Relaxed structures: Fm-3m RbCl(100) on P-421m BaS3(001)

2 cells of RbCl(100) on 1 of BaS3(001), with [010] along [100]; the film is strained by +4.8% and +4.8% in the plane and −1.2% along its normal. The learned potential PET-MAD placed the film on the substrate, for up to three pairs of terminations. DFT then relaxed up to 6 Å on each side of the interface, with the rest of the substrate held and the rest of the film rigid, and the same atoms of each slab alone.

The interface (10 Ba, 12 Cl, 12 Rb and 30 S atoms), relaxed in r2SCAN+rVV10:
64
Lattice="6.8689 0 0 0 6.8689 0 0 0 53.76" pbc="T T F"
S 5.651 2.229 7.065
S 1.2 4.654 7.078
S 6.857 3.437 8.242
Ba 6.864 0.014 8.932
Ba 3.431 3.442 8.93
S 3.437 0.001 9.801
S 2.197 1.24 10.904
S 4.675 5.627 10.9
S 5.623 2.189 11.166
S 1.236 4.675 11.162
S 6.867 3.432 12.281
Ba 0 0 13.141
Ba 3.434 3.434 13.141
S 3.434 0 14.005
S 2.204 1.231 15.128
S 4.665 5.638 15.128
S 5.638 2.204 15.319
S 1.231 4.665 15.319
S 0 3.434 16.441
Ba 0 0 17.305
Ba 3.434 3.434 17.305
S 3.434 0 18.169
S 2.204 1.231 19.292
S 4.665 5.638 19.292
S 5.638 2.204 19.482
S 1.231 4.665 19.482
S 0 3.434 20.605
Ba 0 0 21.469
Ba 3.434 3.434 21.469
S 3.436 6.865 22.302
S 2.198 1.238 23.42
S 4.679 5.625 23.416
S 5.629 2.191 23.705
S 1.242 4.673 23.715
S 6.868 3.429 24.812
Ba 0.004 0.005 25.7
Ba 3.442 3.436 25.698
S 3.449 6.865 26.246
S 2.251 1.194 27.456
S 4.642 5.669 27.462
Cl 6.859 0.07 30.449
Rb 3.432 0.05 30.494
Cl 3.413 3.485 30.451
Rb 6.856 3.498 30.541
Cl 3.43 0.077 33.716
Rb 6.866 0.081 33.71
Rb 3.428 3.512 33.71
Cl 6.861 3.516 33.707
Rb 3.428 0.086 36.958
Cl 6.862 0.086 36.958
Cl 3.428 3.521 36.958
Rb 6.862 3.521 36.958
Cl 3.428 0.086 40.195
Rb 6.862 0.086 40.195
Rb 3.428 3.521 40.195
Cl 6.862 3.521 40.195
Rb 3.44 0.095 43.444
Cl 6.855 0.084 43.45
Rb 0.006 3.53 43.444
Cl 3.421 3.519 43.45
Cl 3.428 0.084 46.675
Rb 6.863 0.087 46.667
Rb 3.429 3.521 46.667
Cl 6.862 3.519 46.675

The strained slab of Fm-3m RbCl(100) alone (12 Cl and 12 Rb atoms), relaxed in r2SCAN+rVV10:
24
Lattice="6.8689 0 0 0 6.8689 0 0 0 30.24" pbc="T T F"
Rb 3.429 0.098 7.027
Cl 6.861 0.1 7.017
Cl 3.427 3.534 7.017
Rb 6.863 3.533 7.027
Cl 3.428 0.098 10.238
Rb 6.865 0.097 10.247
Rb 3.431 3.531 10.247
Cl 6.862 3.532 10.238
Rb 3.429 0.095 13.506
Cl 6.863 0.095 13.506
Cl 3.429 3.529 13.506
Rb 6.863 3.529 13.506
Cl 3.429 0.095 16.742
Rb 6.863 0.095 16.742
Rb 3.429 3.529 16.742
Cl 6.863 3.529 16.742
Rb 3.441 0.104 19.992
Cl 6.856 0.093 19.997
Rb 0.007 3.538 19.992
Cl 3.421 3.527 19.997
Cl 3.428 0.092 23.223
Rb 6.864 0.095 23.214
Rb 3.43 3.529 23.214
Cl 6.863 3.527 23.223
